Relaxed point defects in InAlP2 (P-4m2)

Each is one defect in a periodic cell, named by the atoms that it adds and removes. Nearby atoms may have rearranged, and its site needn't be the most stable one. Unless it was free, the lattice is the bulk crystal's, which may come from another functional.

Cu in place of one Al atom (Al11CuIn12P24, charge -2), relaxed in r2SCAN:
48
Lattice="-4.0164 -8.0328 -5.6932 4.0164 -8.0328 5.6932 -8.0328 4.0164 5.6932" pbc="T T T"
Al -5.99 -6.02 -2.886
Al -2.01 -10.007 -2.804
P -2.009 -12.052 -1.563
P -6.018 -8.026 -1.551
P -2.003 -7.981 -1.617
P -2.006 -4.068 -1.618
P -6.025 -4.024 -1.558
In -0.018 -12.108 0.048
In -4.011 -12.048 0.002
In -0.059 -8.053 -0.039
In -8.03 -8.017 -0.003
In -3.949 -8.039 -0.043
In -8.008 -3.96 0.04
In -3.957 -3.997 -0.049
In -0.062 -3.99 -0.04
In -0.019 -16.002 0.05
P 0.004 -10.041 1.549
P -4.014 -6.02 1.531
P -0.004 -6.02 1.523
P 0.052 -14.054 1.617
P -4.028 -10.036 1.558
P -8.033 -6.02 1.561
P -8.081 -2.013 1.612
P -4.011 -2.005 1.556
P 0.011 -2.001 1.553
Al -2.001 -10.053 2.843
Al -6.015 -6.033 2.846
Al -2.005 -6.026 2.824
Al 1.987 -6.025 2.839
Cu -10.039 -2.012 2.846
Al -6.054 -2.007 2.804
Al -1.995 -1.994 2.84
Al 1.997 -10.076 2.888
Al -6.028 -10.044 2.87
P -2.014 -8.029 4.128
P 2.007 -8.03 4.131
P -6.028 -4.016 4.134
P -2.009 -4.016 4.135
P -6.029 -0.004 4.142
P -6.03 -12.048 4.168
P -6.027 -8.035 4.162
In -4.004 -8.096 5.739
In 0 -8.031 5.689
In -4.026 -4.026 5.693
P -4.019 -2.005 7.246
P -4.026 -6.028 7.25
P -0.014 -6.022 7.253
Al -2.022 -6.019 8.556

Cu in place of one Al atom (Al11CuIn12P24, atomic moments summing to 1.2 μB), relaxed in r2SCAN:
48
Lattice="-4.0164 -8.0328 -5.6932 4.0164 -8.0328 5.6932 -8.0328 4.0164 5.6932" pbc="T T T"
In -4.019 -7.998 -5.661
Al -6.064 -6.02 -2.839
P -6.039 -8.042 -1.562
P -2.019 -7.989 -1.631
P -2.019 -4.057 -1.633
P -2.009 -12.052 -1.543
P -6.052 -4.007 -1.545
In 0.001 -12.076 0.031
In -8.024 -8.032 0.013
In -4.001 -8.025 -0.047
In -4.002 -4.033 -0.042
In -8.03 -3.982 0.061
P -4.02 -10.028 1.538
P -0.019 -10.025 1.539
P -4.012 -6.032 1.533
P -0.005 -6.027 1.533
P -3.993 -2.02 1.524
P 0 -2.022 1.535
P -8.015 -6.028 1.571
P -0.006 -14.051 1.657
P -8.036 -1.999 1.667
Al -2.022 -10.039 2.848
Al -10.037 -6.027 2.829
Al -2.013 -6.033 2.839
Cu -10.048 -2.006 2.765
Al -5.984 -2.01 2.84
Al -2.003 -2.014 2.836
Al -6.015 -10.033 2.862
Al -6.003 -6.036 2.858
P -2.022 -8.038 4.147
P 2.008 -8.03 4.145
P -6 -4.022 4.141
P -2.007 -4.022 4.129
P -6.004 -0.002 4.146
P -6.018 -12.029 4.178
P -6.016 -8.04 4.175
In -8.054 -4.005 5.63
In -8.06 -0.01 5.634
In -4.01 -8.054 5.745
In -0.007 -8.028 5.692
In -4.002 -4.014 5.701
In -0.009 -4.017 5.696
P -0.028 -6.02 7.247
P -4.01 -6.013 7.264
P -4.01 -2.006 7.262
Al -6.033 -6.022 8.52
Al -6.032 -2.009 8.524
Al -2.012 -6.011 8.573

Cu in place of one Al atom (Al11CuIn12P24, charge +2), loosely relaxed in r2SCAN:
48
Lattice="-4.0164 -8.0328 -5.6932 4.0164 -8.0328 5.6932 -8.0328 4.0164 5.6932" pbc="T T T"
Al -6.447 -6.008 -2.802
P -2.053 -12.027 -1.675
P -6.06 -8.02 -1.694
P -6.113 -3.999 -1.651
P -1.914 -7.878 -1.621
P -1.939 -4.195 -1.611
In -4.09 -8.03 -0.123
In -8.148 -4.015 -0.058
In -4.129 -4.038 -0.09
In -0.12 -15.599 -0.019
In -0.119 -12.509 -0.014
Cu -2.051 -6.003 0.096
P -4.052 -10.032 1.406
P -4.05 -2.015 1.427
P -0.023 -1.766 1.439
P -0.049 -10.291 1.46
P -8.051 -6.009 1.482
P -4.065 -6.048 1.492
P -0.065 -6.039 1.457
P -8.025 -2.002 1.56
Al -6.043 -10.028 2.748
Al -2.065 -10.04 2.714
Al -10.066 -5.976 2.745
P -9.926 -2.021 2.718
Al -2.036 -2.008 2.706
Al -6.101 -6.067 2.836
Al -2.056 -6.038 2.833
Al -5.994 -2.025 2.833
P 1.938 -8.055 4.036
P -2.049 -3.993 4.025
P -6.118 -11.992 4.088
P -6.118 -8.086 4.107
P -2.089 -8.073 4.056
P -5.999 -4.046 4.078
P -6.001 0.015 4.061
In -0.036 -3.992 5.543
In -4.101 -8.027 5.615
In -0.064 -8.042 5.569
In -4.008 -4.02 5.639
In -4.031 0.005 5.645
In -7.924 -4.169 5.687
In -7.924 0.127 5.682
P -0.176 -6.002 7.093
P -4.08 -6.04 7.177
P -4.047 -2.008 7.159
Al -6.076 -6.077 8.454
Al -2.119 -5.987 8.505
Al -6.065 -2.011 8.453

Cu in place of one Al atom (Al11CuIn12P24, charge +4), loosely relaxed in r2SCAN:
48
Lattice="-4.0164 -8.0328 -5.6932 4.0164 -8.0328 5.6932 -8.0328 4.0164 5.6932" pbc="T T T"
Al -6.562 -6.003 -2.643
P -2.116 -12.017 -1.675
P -6.066 -8.032 -1.67
P -1.956 -7.856 -1.643
P -1.963 -4.207 -1.637
P -6.112 -3.979 -1.614
In -4.095 -8.017 -0.118
In -4.11 -4.026 -0.094
In -8.105 -3.996 0.016
Cu -2.042 -5.987 0.131
P -4.066 -10.01 1.42
P -0.076 -10.125 1.52
P -8.045 -6.022 1.497
P -4.03 -6.034 1.48
P -0.058 -6.038 1.528
P -4.079 -2.034 1.451
P -0.052 -1.94 1.504
P -8.085 -1.997 1.603
Al -6.066 -10.027 2.724
Al -10.056 -5.954 2.739
P -10.026 -2.014 2.683
Al -2.105 -2.025 2.748
Al -2.124 -10.023 2.757
Al -6.049 -6.018 2.785
Al -2.065 -6.04 2.877
Al -6.026 -2.029 2.852
P -5.991 -12.026 4.033
P 1.894 -8.072 4.028
P -5.996 -8.053 4.051
P -2.076 -8.069 4.096
P -6.005 -4.044 4.089
P -2.052 -4 4.059
P -5.996 0.009 4.069
In -8.073 -7.72 5.33
In -0.071 -8.073 5.625
In -4.017 -4.029 5.644
In -0.069 -3.973 5.603
In -4.055 -8.031 5.675
In -7.934 -4.048 5.673
In -7.921 0.009 5.669
In -4.034 -0.009 5.664
P -0.123 -6.016 7.087
P -4.073 -6.03 7.193
P -4.052 -2.019 7.17
Al -6.066 -6.107 8.442
Al -2.072 -6.038 8.453
Al -6.026 -2.012 8.456
In -4.049 -4.332 11.014

Cu in place of one Al atom (Al11CuIn12P24, charge -1, atomic moments summing to 0.6 μB), relaxed in r2SCAN:
48
Lattice="-4.0164 -8.0328 -5.6932 4.0164 -8.0328 5.6932 -8.0328 4.0164 5.6932" pbc="T T T"
In -4.021 -7.983 -5.631
Al -6.048 -6.018 -2.85
Al -2.004 -10.062 -2.841
P -2.012 -8.02 -1.664
P -2.019 -4.023 -1.658
P -6.035 -8.042 -1.565
P -2 -12.064 -1.542
P -6.055 -4.009 -1.545
In -3.975 -8.031 -0.067
In -3.98 -4.016 -0.064
In -0.051 -4.012 -0.068
In -8.024 -8.036 0.006
In 0 -12.083 0.062
In -8.024 -3.977 0.072
P -4.026 -10.025 1.54
P -0.014 -10.011 1.541
P -4.006 -6.027 1.516
P -0.007 -6.024 1.515
P -3.994 -2.016 1.527
P 0.009 -2.029 1.536
P -8.017 -6.04 1.564
P 0.002 -14.051 1.656
P -8.043 -2.011 1.658
Al -2.018 -10.04 2.844
Al -6.001 -6.042 2.847
Al -2.008 -6.034 2.826
Al 1.993 -6.023 2.836
Cu -10.044 -2.003 2.833
Al -5.997 -2.013 2.826
Al -1.994 -2.011 2.829
Al -6.021 -10.037 2.87
Al 1.992 -10.017 2.863
P -2.032 -8.033 4.148
P -6.002 -4.025 4.132
P -2.006 -4.023 4.127
P -6.011 -0.006 4.141
P -6.023 -12.036 4.183
P -6.019 -8.038 4.177
P 2.013 -8.01 4.152
In -8.07 -4.016 5.622
In -0.007 -8.024 5.689
In -4.006 -4.022 5.699
In -0.001 -4.016 5.695
In -4.016 -8.068 5.768
P -4.02 -6.01 7.266
P -0.03 -6.018 7.252
P -4.014 -2.01 7.255
Al -2.02 -6.011 8.573

Cu in place of one Al atom (Al11CuIn12P24, charge +1, atomic moments summing to 1.8 μB), relaxed in r2SCAN:
48
Lattice="-4.0164 -8.0328 -5.6932 4.0164 -8.0328 5.6932 -8.0328 4.0164 5.6932" pbc="T T T"
Al -6.031 -6.016 -2.824
P -6.037 -8.041 -1.567
P -2.029 -7.995 -1.648
P -2.017 -4.049 -1.648
P -2.014 -12.055 -1.544
P -6.031 -4.001 -1.545
In 0.007 -12.059 0.009
In -8.027 -8.037 0.018
In -4.011 -8.027 -0.024
In -12.033 -3.996 0.012
In -8.032 -4.001 0.047
In -4.002 -4.028 -0.017
P -4.013 -10.032 1.539
P -0.018 -10.029 1.543
P -4.011 -6.03 1.534
P -0.014 -6.027 1.543
P -4.02 -2.014 1.531
P -0.02 -2.016 1.54
P 0.037 -14.047 1.632
P -8.022 -6.03 1.567
P -8.073 -2.003 1.642
Al -10.047 -6.041 2.822
Al -2.02 -6.033 2.849
Cu -10.045 -2.008 2.828
Al -2.022 -2.017 2.846
Al -6.013 -10.034 2.852
Al -2.019 -10.031 2.85
Al -6.01 -6.036 2.852
Al -6.01 -2.017 2.861
P 2.013 -8.026 4.15
P -6.019 -4.028 4.141
P -2.017 -4.023 4.131
P -6.013 -0.001 4.137
P -6.006 -12.036 4.16
P -6.015 -8.038 4.16
P -2.019 -8.038 4.155
In -8.057 -4.004 5.649
In -4.022 -8.038 5.731
In -0.002 -8.025 5.695
In -4.009 -4.013 5.701
In -0.012 -4.013 5.694
In -8.054 -0.011 5.652
P 0.009 -6.017 7.243
P -3.997 -6.014 7.262
P -4.012 -2.009 7.26
Al -6.022 -6.007 8.513
Al -6.031 -2.008 8.522
Al -1.988 -6.015 8.56

Cu in place of one Al atom (Al11CuIn12P24, charge +3, atomic moments summing to 0.5 μB), loosely relaxed in r2SCAN:
48
Lattice="-4.0164 -8.0328 -5.6932 4.0164 -8.0328 5.6932 -8.0328 4.0164 5.6932" pbc="T T T"
Al -6.535 -6.006 -2.692
P -2.075 -12.03 -1.67
P -6.071 -8.028 -1.676
P -1.935 -7.856 -1.652
P -1.948 -4.208 -1.643
P -6.113 -3.987 -1.628
In -4.09 -8.017 -0.127
In -4.117 -4.032 -0.09
In -8.133 -3.997 -0.017
Cu -2.037 -5.995 0.111
P -4.046 -10.02 1.4
P -4.058 -2.025 1.439
P -0.051 -10.216 1.489
P -8.053 -6.014 1.486
P -4.052 -6.041 1.485
P -0.056 -6.039 1.476
P -0.026 -1.84 1.474
P -8.077 -1.996 1.596
Al -6.037 -10.029 2.725
Al -2.082 -10.031 2.731
P -10.012 -2.016 2.684
Al -2.06 -2.015 2.725
Al -10.054 -5.968 2.752
Al -6.085 -6.039 2.811
Al -2.054 -6.039 2.847
Al -6.012 -2.024 2.833
P -6.046 -12.008 4.049
P 1.926 -8.061 4.037
P -2.053 -3.999 4.039
P -6.048 -8.072 4.062
P -2.078 -8.069 4.074
P -6.012 -4.039 4.077
P -6.012 0.01 4.064
In -8.088 -11.876 5.546
In -8.085 -8.206 5.553
In -0.063 -8.057 5.597
In -4.078 -8.034 5.639
In -4.018 -4.023 5.637
In -0.05 -3.987 5.567
In -7.939 -4.129 5.673
In -4.046 -0.009 5.661
In -7.934 0.091 5.673
P -0.155 -6.009 7.095
P -4.078 -6.039 7.178
P -4.051 -2.019 7.172
Al -6.062 -6.09 8.453
Al -2.108 -6.016 8.481
Al -6.056 -2.015 8.459
